Relaxed point defects in Ga2O3 (C2/m)

Each is one defect in a periodic cell, named by the atoms that it adds and removes. Nearby atoms may have rearranged, and its site needn't be the most stable one. Unless it was free, the lattice is the bulk crystal's, which may come from another functional.

N in place of one O atom (Ga32NO47, charge +2, atomic moments summing to 0.7 μB), loosely relaxed in r2SCAN:
80
Lattice="7.5162 1.5195 -5.6376 -6.1277 7.5977 -0.0024 4.7393 7.5977 5.6424" pbc="T T T"
O 3.475 6.117 -5.237
Ga 5.377 5.907 -4.791
Ga 5.306 2.992 -4.593
O 1.079 7.56 -4.285
O 7.233 3.014 -4.23
Ga 2.074 9.084 -4.18
Ga 2.1 6.049 -3.962
Ga 8.236 4.545 -3.947
O 4.964 4.56 -3.477
O 4.938 1.507 -3.434
O 4.362 8.13 -2.968
N 3.1 8.58 -2.586
O 2.568 3.031 -2.232
O 2.564 5.999 -2.185
O 8.706 7.607 -2.213
O 2.55 12.15 -2.164
Ga 5.403 4.575 -1.691
Ga -0.678 9.126 -1.683
Ga 5.413 10.664 -1.694
Ga -0.682 6.094 -1.628
O 6.405 6.113 -1.441
O 0.349 7.619 -1.396
Ga 5.453 7.65 -1.41
O 6.447 9.161 -1.378
O 0.34 10.648 -1.437
O 6.425 12.166 -1.37
O 0.269 4.547 -1.346
Ga 2.222 1.522 -1.11
Ga 8.362 9.128 -1.06
Ga 2.189 4.51 -1.036
Ga 8.341 6.124 -1.048
Ga 2.232 7.5 -1.001
Ga 2.141 10.797 -0.846
O 4.099 4.559 -0.355
O -2.013 9.151 -0.388
O 4.044 10.589 -0.41
O 10.226 9.11 -0.338
O 4.084 13.667 -0.334
O -2 6.074 -0.226
O 4.072 7.566 -0.223
O -4.057 7.615 0.251
O 8.157 7.6 0.342
O 2 9.127 0.256
O 8.175 10.644 0.333
O 2.024 3.04 0.35
O 2.014 6.057 0.369
O 2.025 12.223 0.411
Ga -2.223 7.728 0.971
Ga -2.195 10.692 1.025
Ga 3.902 6.077 1.118
Ga 3.909 9.111 1.073
Ga 3.943 12.193 1.08
Ga 3.903 15.181 1.06
O -0.275 10.652 1.343
O -0.338 4.549 1.428
O 5.823 6.092 1.383
O -0.364 7.577 1.408
O 5.826 9.101 1.362
O 5.835 12.141 1.361
Ga 0.676 9.106 1.631
Ga 6.835 10.619 1.635
Ga 0.679 6.072 1.669
Ga 6.849 7.595 1.674
Ga 0.675 12.178 1.718
O 3.555 4.565 2.231
O 3.495 7.615 2.235
O -2.571 9.192 2.168
O 3.546 10.643 2.169
O 3.562 13.683 2.249
O 1.181 9.11 3.393
O 1.244 15.173 3.419
O 1.203 12.153 3.472
Ga 4.068 10.613 3.924
Ga 4.029 7.593 3.98
Ga -2.092 12.168 4.004
O 5.051 9.1 4.253
O -1.08 13.683 4.27
Ga 0.803 10.601 4.558
Ga 0.825 13.675 4.586
O 2.717 10.569 5.224

N in place of one O atom (Ga32NO47, atomic moments summing to 0.7 μB), relaxed in r2SCAN:
80
Lattice="7.5162 1.5195 -5.6376 -6.1277 7.5977 -0.0024 4.7393 7.5977 5.6424" pbc="T T T"
O 3.419 6.074 -5.295
Ga 5.312 3.042 -4.591
Ga 5.308 6.073 -4.599
O 7.22 3.042 -4.275
O 1.09 7.592 -4.261
Ga 8.215 4.562 -3.975
Ga 2.088 6.07 -3.987
Ga 2.084 9.117 -3.98
O 4.958 1.514 -3.436
O 4.947 4.556 -3.435
O 4.919 7.581 -3.442
O 2.552 3.022 -2.218
O 2.544 6.065 -2.208
O 8.74 7.579 -2.202
O 2.544 9.109 -2.205
O 2.558 12.153 -2.205
Ga 5.421 4.547 -1.663
Ga -0.704 6.065 -1.663
Ga 5.412 7.573 -1.667
Ga -0.707 9.105 -1.664
Ga 5.408 10.651 -1.669
O 0.289 4.547 -1.376
O 6.422 6.058 -1.378
N 6.442 9.113 -1.362
O 0.288 10.625 -1.376
O 6.421 12.168 -1.388
O 0.279 7.586 -1.334
Ga 2.192 4.545 -1.053
Ga 2.193 7.585 -1.051
Ga 2.199 1.515 -1.046
Ga 8.33 6.074 -1.038
Ga 8.365 9.118 -1.046
Ga 2.193 10.632 -1.048
O 4.079 4.548 -0.362
O -2.039 6.081 -0.355
O 4.069 7.572 -0.361
O -2.042 9.108 -0.356
O 4.07 10.641 -0.359
O 10.23 9.115 -0.348
O 4.094 13.664 -0.35
O 2.027 3.034 0.345
O -4.104 7.593 0.343
O 2.023 6.07 0.353
O 8.181 7.576 0.365
O 2.023 9.106 0.352
O 8.181 10.651 0.362
O 2.028 12.15 0.355
Ga 3.915 6.073 1.039
Ga -2.224 7.591 1.048
Ga 3.914 9.109 1.024
Ga -2.211 10.634 1.037
Ga 3.919 12.147 1.039
Ga 3.925 15.185 1.049
O 5.857 9.108 1.243
O -0.301 4.562 1.378
O 5.824 6.072 1.369
O -0.303 10.63 1.372
O 5.83 12.147 1.366
O -0.324 7.594 1.477
Ga 6.832 10.632 1.649
Ga 0.706 6.072 1.675
Ga 6.831 7.586 1.651
Ga 0.704 9.118 1.669
Ga 0.693 12.152 1.66
O 3.556 4.556 2.195
O 3.577 7.599 2.195
O -2.599 9.124 2.192
O 3.581 10.621 2.193
O 3.57 13.666 2.207
O 1.223 9.132 3.429
O 1.181 12.155 3.43
O 1.161 15.196 3.424
Ga 4.037 7.592 3.972
Ga 4.03 10.628 3.972
Ga -2.102 12.158 3.968
O 5.038 9.111 4.235
O -1.096 13.671 4.261
Ga 0.813 10.634 4.59
Ga 0.812 13.671 4.588
O 2.708 10.642 5.286

Mg in place of one Ga atom (Ga31MgO48, charge -1), relaxed in r2SCAN:
80
Lattice="7.5162 1.5195 -5.6376 -6.1277 7.5977 -0.0024 4.7393 7.5977 5.6424" pbc="T T T"
O 3.415 6.056 -5.288
Ga 5.322 3.04 -4.593
Ga 5.313 6.1 -4.584
O 7.229 3.041 -4.257
O 1.098 7.598 -4.265
Ga 8.228 4.562 -3.97
Ga 2.096 6.081 -3.975
Ga 2.117 9.117 -3.993
O 4.962 1.52 -3.439
O 4.958 4.549 -3.435
O 4.897 7.538 -3.409
O 2.55 3.04 -2.21
O 2.546 6.072 -2.198
O 8.705 7.592 -2.193
O 2.555 9.113 -2.205
O 2.558 12.161 -2.195
Ga 5.432 4.558 -1.662
Ga -0.714 6.073 -1.655
Ga 5.417 7.587 -1.682
Ga -0.71 9.122 -1.658
Ga 5.419 10.634 -1.686
O 0.297 4.556 -1.379
O 6.429 6.075 -1.353
O 0.29 7.597 -1.381
O 6.418 9.111 -1.366
O 0.306 10.638 -1.379
O 6.427 12.147 -1.358
Ga 2.216 1.508 -1.035
Ga 2.203 4.553 -1.041
Ga 8.334 6.078 -1.038
Ga 2.197 7.594 -1.044
Ga 8.33 9.118 -1.049
Ga 2.21 10.633 -1.049
O 4.095 4.566 -0.359
O -2.047 6.015 -0.383
O 4.091 7.598 -0.351
O 10.226 9.114 -0.353
O -2.046 9.177 -0.388
O 4.096 10.638 -0.351
O 4.098 13.673 -0.355
O 2.026 3.055 0.347
O -4.144 7.595 0.297
O 2.042 6.075 0.356
O 8.171 7.596 0.358
O 2.044 9.124 0.354
O 8.166 10.627 0.36
O 2.041 12.156 0.36
Ga 3.927 6.078 1.04
Mg -2.215 7.596 1.036
Ga 3.927 9.117 1.042
Ga -2.206 10.613 1.046
Ga 3.927 12.154 1.044
Ga 3.932 15.196 1.048
O -0.288 4.559 1.385
O 5.836 6.08 1.371
O -0.26 7.598 1.393
O 5.833 9.117 1.372
O -0.288 10.635 1.372
O 5.832 12.158 1.376
Ga 0.701 6.089 1.667
Ga 6.832 7.599 1.661
Ga 0.702 9.107 1.664
Ga 6.826 10.639 1.661
Ga 0.7 12.154 1.663
O 3.572 4.564 2.198
O 3.572 7.598 2.205
O -2.617 9.174 2.225
O 3.57 10.637 2.206
O 3.573 13.674 2.201
O 1.186 9.122 3.443
O 1.164 12.15 3.433
O 1.187 15.192 3.42
Ga 4.049 7.591 3.98
Ga 4.04 10.635 3.984
Ga -2.086 12.142 3.967
O -1.091 13.662 4.248
O 5.037 9.117 4.253
Ga 0.817 10.637 4.6
Ga 0.826 13.68 4.608
O 2.707 10.625 5.29

Mg in place of one Ga atom (Ga31MgO48, charge +1), loosely relaxed in r2SCAN:
80
Lattice="7.5162 1.5195 -5.6376 -6.1277 7.5977 -0.0024 4.7393 7.5977 5.6424" pbc="T T T"
O 3.457 6.071 -5.276
Ga 5.4 5.92 -4.839
Ga 5.339 3.008 -4.61
O 7.237 3.066 -4.285
O 1.107 7.594 -4.307
Ga 8.237 4.575 -3.974
Ga 2.081 6.071 -4.003
Ga 2.117 9.123 -4.015
O 4.969 4.606 -3.512
O 4.979 1.523 -3.433
O 4.722 8.355 -3.1
O 4.725 9.881 -3.106
O 2.568 3.052 -2.201
O 2.562 6.12 -2.23
O 8.763 7.574 -2.198
O 2.295 9.129 -2.186
O 2.599 12.154 -2.208
Ga 5.435 4.633 -1.749
Ga -0.713 6.046 -1.681
Ga -0.641 9.152 -1.679
O 6.43 6.156 -1.494
Ga 5.469 7.692 -1.486
Ga 5.47 10.556 -1.496
O 6.398 12.11 -1.46
O 0.299 4.539 -1.363
O 0.222 7.574 -1.294
O 0.251 10.724 -1.334
O 6.533 9.122 -1.159
Ga 2.223 1.506 -1.051
Ga 2.194 4.594 -1.094
Ga 8.35 6.081 -1.04
Ga 2.154 7.612 -1.041
Ga 8.425 9.1 -1.043
Ga 2.171 10.649 -1.038
O 4.098 4.667 -0.446
O -2.033 5.957 -0.355
O -2.008 9.228 -0.365
O 4.108 13.647 -0.364
O 4.054 7.633 -0.314
O 10.259 9.101 -0.341
O 4.06 10.62 -0.317
O 2.031 6.072 0.334
O -4.125 7.587 0.273
O 2.01 12.168 0.343
O 2.084 3.029 0.382
O 8.2 7.574 0.368
O 2.013 9.132 0.371
O 8.198 10.654 0.365
Mg -2.108 7.594 0.793
Ga -2.12 10.802 0.792
Ga 3.908 6.125 1.047
Ga 3.921 12.151 1.033
Ga 3.889 9.122 1.085
Ga 3.946 15.182 1.052
O 5.834 6.089 1.319
O 5.845 12.134 1.341
O -0.314 4.582 1.394
O 5.817 9.105 1.439
O -0.343 10.611 1.416
O -0.28 7.583 1.467
Ga 0.73 6.095 1.676
Ga 6.858 7.594 1.673
Ga 0.7 9.093 1.677
Ga 6.852 10.617 1.661
Ga 0.681 12.153 1.66
O 3.579 4.529 2.133
O 3.533 7.596 2.229
O 3.539 10.652 2.199
O 3.584 13.658 2.194
O 1.194 9.103 3.44
O 1.148 12.141 3.431
O 1.242 15.173 3.431
Ga 4.093 10.6 3.928
Ga -2.125 12.123 3.922
Ga 4.069 7.572 3.986
O 5.068 9.091 4.245
O -1.097 13.624 4.202
Ga 0.807 10.607 4.558
Ga 0.796 13.667 4.596
O 2.73 10.556 5.202

Mg in place of one Ga atom (Ga31MgO48, atomic moments summing to 0.9 μB), relaxed in r2SCAN:
80
Lattice="7.5162 1.5195 -5.6376 -6.1277 7.5977 -0.0024 4.7393 7.5977 5.6424" pbc="T T T"
O 3.416 6.064 -5.285
Ga 5.315 3.041 -4.596
Ga 5.311 6.087 -4.599
O 7.22 3.047 -4.263
O 1.087 7.598 -4.258
Ga 8.22 4.565 -3.977
Ga 2.084 6.079 -3.985
Ga 2.097 9.12 -4.005
O 4.959 1.518 -3.437
O 4.957 4.553 -3.437
O 4.927 7.543 -3.404
O 2.552 3.041 -2.211
O 2.551 6.08 -2.207
O 8.702 7.596 -2.199
O 2.562 9.112 -2.218
O 2.568 12.157 -2.206
Ga 5.435 4.555 -1.665
Ga -0.716 6.067 -1.656
Ga 5.433 7.582 -1.657
Ga -0.714 9.127 -1.659
Ga 5.43 10.636 -1.662
O 0.302 4.557 -1.376
O 6.438 6.068 -1.354
O 6.428 9.11 -1.379
O 0.311 10.634 -1.378
O 6.431 12.152 -1.361
O 0.286 7.597 -1.349
Ga 2.214 10.636 -1.051
Ga 2.213 1.512 -1.035
Ga 2.209 4.555 -1.045
Ga 8.341 6.077 -1.04
Ga 2.209 7.596 -1.045
Ga 8.336 9.119 -1.043
O 4.096 4.571 -0.363
O -2.047 6.016 -0.381
O 4.094 7.598 -0.352
O 10.226 9.116 -0.353
O -2.046 9.179 -0.383
O 4.094 10.634 -0.352
O 4.097 13.673 -0.357
O 2.043 6.08 0.348
O -4.146 7.597 0.301
O 2.046 9.122 0.345
O 2.03 3.053 0.35
O 8.172 7.596 0.354
O 8.166 10.63 0.357
O 2.042 12.156 0.356
Ga 3.93 6.08 1.041
Mg -2.224 7.596 1.015
Ga 3.93 9.118 1.045
Ga -2.204 10.631 1.032
Ga 3.925 12.154 1.044
Ga 3.927 15.195 1.043
O -0.292 4.566 1.377
O 5.837 6.083 1.368
O -0.261 7.601 1.363
O 5.835 9.116 1.364
O -0.289 10.637 1.364
O 5.828 12.155 1.372
Ga 0.714 6.082 1.663
Ga 6.835 7.601 1.661
Ga 0.714 9.121 1.658
Ga 6.826 10.638 1.66
Ga 0.702 12.16 1.66
O 3.571 4.564 2.197
O 3.566 7.599 2.204
O -2.588 9.172 2.227
O 3.566 10.636 2.205
O 3.57 13.676 2.204
O 1.182 9.119 3.435
O 1.166 12.152 3.432
O 1.192 15.193 3.424
Ga 4.047 7.591 3.979
Ga 4.043 10.634 3.981
Ga -2.085 12.146 3.967
O 5.039 9.116 4.253
O -1.091 13.666 4.254
Ga 0.819 10.638 4.598
Ga 0.821 13.679 4.606
O 2.706 10.625 5.284

As in place of one O atom (AsGa32O47, charge -1), loosely relaxed in r2SCAN:
80
Lattice="7.5162 1.5195 -5.6376 -6.1277 7.5977 -0.0024 4.7393 7.5977 5.6424" pbc="T T T"
O 3.415 6.09 -5.284
Ga 5.264 3.044 -4.587
Ga 5.337 6.043 -4.638
O 7.169 3.068 -4.373
O 1.044 7.563 -4.362
Ga 2.025 9.115 -4.245
Ga 8.244 4.518 -3.965
Ga 2.118 6.115 -3.935
O 5.129 7.545 -3.52
O 4.967 1.514 -3.444
O 4.93 4.56 -3.439
As 3.131 9.121 -2.302
O 2.574 3.015 -2.22
O 2.583 5.981 -2.17
O 8.676 7.629 -2.21
O 2.546 12.258 -2.197
Ga 5.398 4.6 -1.667
Ga -0.693 6.053 -1.684
Ga 5.314 7.654 -1.674
Ga -0.653 9.117 -1.685
Ga 5.325 10.593 -1.671
Ga 5.404 13.661 -1.644
O 0.294 4.531 -1.374
O 6.373 6.128 -1.371
O 0.299 7.569 -1.399
O 0.274 10.676 -1.394
O 6.374 12.128 -1.364
O 6.408 9.12 -1.347
Ga 2.246 1.486 -1.119
Ga 8.289 6.135 -1.051
Ga 2.198 4.498 -1.027
Ga 8.295 9.129 -1.046
Ga 2.165 10.742 -0.959
Ga 2.187 7.498 -0.935
O -2.027 6.052 -0.405
O -2.006 9.106 -0.415
O 10.189 9.124 -0.352
O 4.057 13.702 -0.357
O 4.087 4.537 -0.341
O 4.163 7.51 -0.174
O 4.162 10.734 -0.186
O -4.056 7.585 0.183
O 2.054 2.991 0.348
O 8.139 7.615 0.345
O 2.022 6.032 0.381
O 8.135 10.641 0.374
O 2.025 12.2 0.361
O 2.026 9.125 0.464
Ga -2.173 7.59 0.989
Ga -2.161 10.652 1
Ga 3.883 15.189 1.035
Ga 3.926 6.066 1.107
Ga 3.889 9.127 1.102
Ga 3.945 12.175 1.077
O -0.267 4.504 1.329
O -0.266 7.584 1.315
O -0.26 10.659 1.336
O 5.834 6.056 1.42
O 5.8 9.132 1.418
O 5.843 12.204 1.428
Ga 6.786 7.604 1.622
Ga 0.66 6.046 1.672
Ga 0.664 9.116 1.708
Ga 6.789 10.658 1.663
Ga 0.718 12.156 1.677
O -2.37 9.156 2.119
O 3.561 4.543 2.215
O 3.534 13.678 2.202
O 3.516 7.591 2.256
O 3.533 10.659 2.263
O 1.163 12.131 3.446
O 1.211 15.174 3.355
O 1.139 9.13 3.469
Ga 4.017 7.585 3.995
Ga 4.026 10.609 4.015
O -1.095 13.666 4.245
O 5.046 9.093 4.254
Ga 0.834 13.671 4.537
Ga 0.757 10.638 4.616
O 2.665 10.63 5.284

As in place of one O atom (AsGa32O47, charge +1), loosely relaxed in r2SCAN:
80
Lattice="7.5162 1.5195 -5.6376 -6.1277 7.5977 -0.0024 4.7393 7.5977 5.6424" pbc="T T T"
O 3.42 6.067 -5.319
Ga 5.364 3.061 -4.566
Ga 5.304 6.051 -4.624
O 7.256 3.045 -4.271
O 1.118 7.589 -4.23
Ga 8.234 4.574 -3.965
Ga 2.115 6.066 -3.985
Ga 2.11 9.115 -3.955
O 4.971 1.503 -3.452
O 4.823 7.547 -3.482
O 4.937 4.556 -3.428
O 2.591 3.021 -2.228
O 2.575 6.077 -2.201
O 8.838 7.535 -2.222
O 2.543 9.109 -2.172
O 2.587 12.148 -2.193
Ga 5.401 4.477 -1.662
Ga 5.191 7.343 -1.715
Ga -0.739 9.076 -1.676
Ga 5.189 10.886 -1.721
Ga -0.706 6.052 -1.64
O 0.308 4.555 -1.377
O 6.403 5.978 -1.401
O 0.267 10.58 -1.378
O 6.41 12.25 -1.444
O 0.247 7.579 -1.285
Ga 8.698 9.129 -1.16
Ga 2.223 1.531 -1.029
Ga 2.193 4.557 -1.049
Ga 8.326 6.063 -1.019
Ga 2.134 7.583 -1.034
As 6.401 9.107 -0.982
Ga 2.135 10.642 -1.028
O 4.067 4.558 -0.359
O -2.036 6.093 -0.34
O 3.967 7.54 -0.311
O -2.041 9.106 -0.344
O 10.363 9.121 -0.338
O 3.97 10.683 -0.316
O 4.124 13.655 -0.33
O 2.017 3.061 0.325
O -4.111 7.6 0.33
O 1.979 6.075 0.369
O 8.266 7.487 0.4
O 1.957 9.103 0.371
O 8.272 10.728 0.375
O 1.996 12.16 0.371
O 5.991 9.115 0.948
Ga 3.806 9.121 1.024
Ga -2.232 10.671 1.017
Ga 3.881 6.087 1.062
Ga -2.256 7.594 1.057
Ga 3.916 12.156 1.062
Ga 3.973 15.15 1.08
O -0.319 4.558 1.402
O 5.81 6.096 1.372
O -0.341 10.644 1.377
O 5.856 12.14 1.355
Ga 6.921 7.528 1.648
O -0.387 7.593 1.638
Ga 6.938 10.694 1.648
Ga 0.68 6.063 1.687
Ga 0.646 9.134 1.685
Ga 0.664 12.16 1.669
O -2.698 9.167 2.149
O 3.539 4.584 2.197
O 3.621 7.639 2.213
O 3.648 10.61 2.193
O 3.59 13.647 2.237
O 1.315 9.193 3.398
O 1.214 12.168 3.42
O 1.172 15.222 3.414
Ga 4.161 7.631 3.964
Ga 4.044 10.647 3.98
Ga -2.108 12.24 3.968
O 5.102 9.161 4.189
O -1.047 13.697 4.262
Ga 0.81 10.658 4.591
Ga 0.841 13.673 4.587
O 2.745 10.659 5.291

As in place of one O atom (AsGa32O47, charge +3), loosely relaxed in r2SCAN:
80
Lattice="7.5162 1.5195 -5.6376 -6.1277 7.5977 -0.0024 4.7393 7.5977 5.6424" pbc="T T T"
O 3.472 6.091 -5.296
Ga 1.602 9.241 -5.287
Ga 5.374 5.976 -4.718
Ga 5.252 3.069 -4.498
O 7.147 3.07 -4.26
Ga 8.244 4.504 -3.924
Ga 2.226 6.034 -3.92
O 1.625 7.853 -3.947
O 4.965 1.506 -3.391
O 4.888 4.621 -3.423
O 4.503 7.935 -3.251
As 2.837 8.819 -2.851
O 2.539 2.993 -2.228
O 8.793 7.663 -2.158
O 2.575 5.902 -2.148
O 2.573 12.186 -2.139
Ga 5.413 4.586 -1.66
Ga 5.433 10.702 -1.672
Ga -0.653 6.038 -1.575
Ga 5.408 7.618 -1.598
Ga -0.623 9.104 -1.636
Ga 5.44 13.708 -1.591
O 6.421 6.119 -1.398
O 6.38 9.149 -1.362
O 0.347 10.664 -1.437
O 6.455 12.19 -1.356
O 0.261 4.469 -1.318
O 0.303 7.567 -1.286
Ga 2.344 1.483 -1.148
Ga 2.17 4.45 -1.001
Ga 8.35 6.137 -1.045
Ga 2.2 7.449 -0.979
Ga 8.238 9.144 -1.027
Ga 2.131 10.833 -0.826
O -1.967 9.14 -0.357
O 4.053 10.635 -0.398
O 4.109 4.52 -0.327
O 4.107 7.563 -0.296
O 4.113 13.732 -0.261
O -1.988 6.065 -0.232
O 10.411 9.044 -0.204
O -4.044 7.634 0.142
O 8.107 7.641 0.337
O 2.008 9.182 0.292
O 2.036 2.989 0.367
O 2.012 6 0.368
O 8.176 10.594 0.365
O 2.048 12.269 0.443
Ga 3.909 6.026 1.013
Ga -2.179 7.683 1.01
Ga 3.904 9.143 0.979
Ga -2.178 10.666 1.063
Ga 3.966 12.196 1.12
Ga 3.734 15.192 1.123
O 5.781 6.079 1.434
O 5.779 9.126 1.392
O -0.254 10.632 1.373
O 5.869 12.193 1.352
O -0.32 4.55 1.491
O -0.309 7.569 1.474
Ga 6.758 7.606 1.642
Ga 6.797 10.634 1.646
Ga 0.722 6.058 1.71
Ga 0.719 9.098 1.676
Ga 0.664 12.174 1.708
O 3.381 7.6 2.053
O -2.51 9.169 2.194
O 3.591 10.63 2.198
O 3.586 4.58 2.269
O 3.673 13.712 2.275
O 1.283 15.158 3.34
O 1.246 9.086 3.458
O 1.204 12.171 3.454
Ga 3.75 7.518 3.756
Ga 4.047 10.539 3.975
O 4.958 8.921 4.307
O -1.153 13.796 4.42
Ga 0.9 13.689 4.548
Ga 0.834 10.634 4.582
O 2.699 10.59 5.272

As in place of one O atom (AsGa32O47, atomic moments summing to 0.7 μB), loosely relaxed in r2SCAN:
80
Lattice="7.5162 1.5195 -5.6376 -6.1277 7.5977 -0.0024 4.7393 7.5977 5.6424" pbc="T T T"
O 3.41 6.109 -5.28
Ga 5.239 3.052 -4.581
Ga 5.311 6.055 -4.627
O 7.136 3.089 -4.383
O 1.027 7.553 -4.357
Ga 1.963 9.123 -4.346
Ga 8.209 4.531 -3.962
Ga 2.111 6.11 -3.933
O 5.085 7.571 -3.495
O 4.955 1.519 -3.427
O 4.902 4.569 -3.429
As 3.039 9.147 -2.378
O 2.58 3.017 -2.208
O 2.568 6.015 -2.153
O 8.669 7.633 -2.198
O 2.53 12.275 -2.199
Ga 5.379 4.591 -1.658
Ga -0.673 6.071 -1.673
Ga 5.328 7.622 -1.661
Ga -0.675 9.126 -1.663
Ga 5.412 10.643 -1.611
Ga 5.397 13.688 -1.621
O 0.297 4.536 -1.371
O 6.369 6.112 -1.359
O 0.338 7.6 -1.403
O 0.266 10.676 -1.373
O 6.402 12.17 -1.354
O 6.392 9.11 -1.347
Ga 2.23 1.489 -1.113
Ga 2.195 4.493 -1.017
Ga 8.285 6.14 -1.038
Ga 8.297 9.13 -1.036
Ga 2.159 10.783 -0.977
Ga 2.192 7.453 -0.861
O -2.018 6.071 -0.396
O -2.013 9.107 -0.363
O 4.071 4.532 -0.324
O 10.186 9.124 -0.345
O 4.048 13.689 -0.342
O 4.122 7.506 -0.209
O 4.153 10.717 -0.223
O -4.066 7.586 0.174
O 8.133 7.613 0.35
O 2.035 2.984 0.366
O 2.007 6.01 0.413
O 2.025 9.101 0.401
O 8.123 10.64 0.369
O 2.01 12.184 0.373
Ga -2.179 7.579 0.98
Ga -2.21 10.628 1.043
Ga 3.919 6.046 1.118
Ga 3.897 9.129 1.092
Ga 3.935 12.174 1.085
Ga 3.868 15.188 1.051
O -0.302 4.519 1.338
O -0.282 7.594 1.329
O 5.818 6.056 1.415
O 5.799 9.127 1.405
O -0.307 10.621 1.38
O 5.839 12.194 1.432
Ga 6.785 7.598 1.629
Ga 0.635 6.047 1.694
Ga 0.688 9.105 1.695
Ga 6.792 10.65 1.676
Ga 0.679 12.14 1.677
O 3.554 4.529 2.238
O 3.498 7.594 2.234
O -2.53 9.092 2.207
O 3.521 10.649 2.248
O 3.538 13.678 2.218
O 1.164 12.14 3.437
O 1.217 15.187 3.357
O 1.135 9.127 3.464
Ga 3.995 7.602 3.976
Ga 4.016 10.623 4.009
O 5.034 9.102 4.247
O -1.103 13.692 4.246
Ga 0.835 13.678 4.522
Ga 0.781 10.651 4.612
O 2.657 10.645 5.285

As in place of one O atom (AsGa32O47, charge +2, atomic moments summing to 0.7 μB), loosely relaxed in r2SCAN:
80
Lattice="7.5162 1.5195 -5.6376 -6.1277 7.5977 -0.0024 4.7393 7.5977 5.6424" pbc="T T T"
O 3.441 6.132 -5.254
Ga 5.317 5.981 -4.705
Ga 5.247 3.041 -4.587
Ga 1.91 9.12 -4.532
O 1.013 7.542 -4.362
O 7.144 3.09 -4.336
Ga 8.208 4.549 -3.957
Ga 2.085 6.088 -3.958
O 4.941 1.521 -3.439
O 4.914 4.587 -3.435
O 4.652 7.922 -3.198
As 3.179 8.923 -2.637
O 2.584 3.03 -2.226
O 2.541 6.035 -2.174
O 8.71 7.602 -2.193
O 2.563 12.129 -2.179
Ga 5.425 4.541 -1.67
Ga -0.67 9.113 -1.692
Ga -0.675 6.059 -1.639
Ga 5.444 10.666 -1.629
Ga 5.418 13.699 -1.624
Ga 5.495 7.599 -1.488
O 6.44 6.061 -1.396
O 0.324 7.595 -1.373
O 0.367 10.621 -1.442
O 6.429 12.182 -1.361
O 0.288 4.527 -1.326
O 6.446 9.143 -1.339
Ga 2.248 1.505 -1.147
Ga 2.202 4.498 -1.037
Ga 8.354 6.097 -1.046
Ga 8.355 9.129 -1.044
Ga 2.176 7.454 -0.883
Ga 2.174 10.782 -0.835
O 4.102 4.538 -0.352
O -1.994 9.146 -0.377
O -1.992 6.064 -0.267
O 10.223 9.121 -0.349
O 4.095 10.663 -0.308
O 4.069 13.655 -0.34
O 4.117 7.541 -0.249
O -4.032 7.61 0.132
O 8.151 7.599 0.334
O 2.022 9.125 0.313
O 8.149 10.648 0.35
O 2.028 3.016 0.366
O 2.024 6.014 0.395
O 2.023 12.205 0.418
Ga -2.152 7.664 0.936
Ga -2.21 10.653 1.036
Ga 3.931 6.041 1.096
Ga 3.926 9.116 1.079
Ga 3.946 12.175 1.103
Ga 3.858 15.175 1.062
O -0.291 10.631 1.348
O 5.824 6.076 1.392
O -0.298 7.579 1.39
O 5.82 9.111 1.39
O 5.838 12.164 1.396
O -0.361 4.564 1.457
Ga 6.828 7.595 1.639
Ga 0.691 6.057 1.698
Ga 0.694 9.114 1.669
Ga 6.814 10.636 1.652
Ga 0.666 12.158 1.705
O 3.566 4.54 2.234
O 3.475 7.593 2.189
O -2.542 9.112 2.203
O 3.547 10.63 2.217
O 3.554 13.671 2.248
O 1.175 9.119 3.43
O 1.28 15.179 3.357
O 1.193 12.15 3.455
Ga 3.983 7.594 3.925
Ga 4.049 10.603 3.98
O 5.045 9.073 4.255
O -1.089 13.709 4.254
Ga 0.848 13.686 4.521
Ga 0.804 10.63 4.586
O 2.682 10.621 5.258

Li in place of one Ga atom (Ga31LiO48, charge -2), relaxed in r2SCAN:
80
Lattice="7.5162 1.5195 -5.6376 -6.1277 7.5977 -0.0024 4.7393 7.5977 5.6424" pbc="T T T"
O 3.407 6.03 -5.298
Ga 5.347 3.042 -4.59
Ga 5.307 6.137 -4.585
O 1.131 7.614 -4.258
O 7.256 3.03 -4.244
Ga 8.236 4.563 -3.964
Ga 2.115 6.088 -3.967
Ga 2.2 9.122 -3.992
O 4.983 1.525 -3.438
O 4.967 4.55 -3.441
O 4.801 7.509 -3.4
O 2.54 3.038 -2.219
O 2.531 6.068 -2.184
O 8.704 7.596 -2.196
O 2.553 9.119 -2.185
O 2.545 12.178 -2.183
Ga 5.429 4.574 -1.665
Ga 5.393 7.599 -1.713
Ga 5.4 10.622 -1.721
Ga -0.718 6.082 -1.642
Ga -0.707 9.136 -1.645
O 0.299 4.56 -1.384
O 6.423 6.094 -1.351
O 0.291 7.605 -1.382
O 6.408 9.11 -1.362
O 0.312 10.657 -1.373
O 6.425 12.127 -1.366
Ga 8.329 9.117 -1.052
Ga 2.245 1.49 -1.023
Ga 2.201 4.544 -1.039
Ga 8.33 6.093 -1.034
Ga 2.193 7.597 -1.034
Ga 2.211 10.642 -1.041
O 4.092 4.579 -0.363
O -2.048 5.955 -0.406
O 10.241 9.111 -0.355
O -2.047 9.231 -0.413
O 4.108 13.678 -0.358
O 4.084 7.602 -0.345
O 4.094 10.642 -0.345
O -4.151 7.593 0.247
O 2.013 3.072 0.339
O 2.032 6.082 0.365
O 8.184 7.6 0.36
O 2.036 9.128 0.369
O 8.175 10.615 0.361
O 2.043 12.165 0.371
Ga 3.92 6.068 1.041
Ga 3.923 9.115 1.045
Ga -2.217 10.564 1.044
Ga 3.938 12.162 1.048
Li -2.242 7.601 1.074
Ga 3.963 15.205 1.054
O -0.294 4.556 1.398
O 5.836 6.073 1.363
O -0.306 7.594 1.405
O 5.834 9.115 1.367
O -0.298 10.625 1.376
O 5.843 12.165 1.371
Ga 6.832 7.594 1.65
Ga 0.666 6.107 1.663
Ga 0.666 9.079 1.663
Ga 6.829 10.638 1.655
Ga 0.689 12.142 1.665
O 3.58 4.551 2.191
O 3.586 7.594 2.212
O -2.713 9.19 2.232
O 3.582 10.642 2.207
O 3.6 13.684 2.2
O 1.185 9.118 3.441
O 1.157 12.14 3.429
O 1.209 15.185 3.398
Ga 4.077 7.586 3.989
Ga 4.047 10.636 3.987
Ga -2.074 12.13 3.961
O 5.053 9.12 4.238
O -1.075 13.649 4.234
Ga 0.82 10.632 4.601
Ga 0.856 13.691 4.624
O 2.714 10.604 5.288
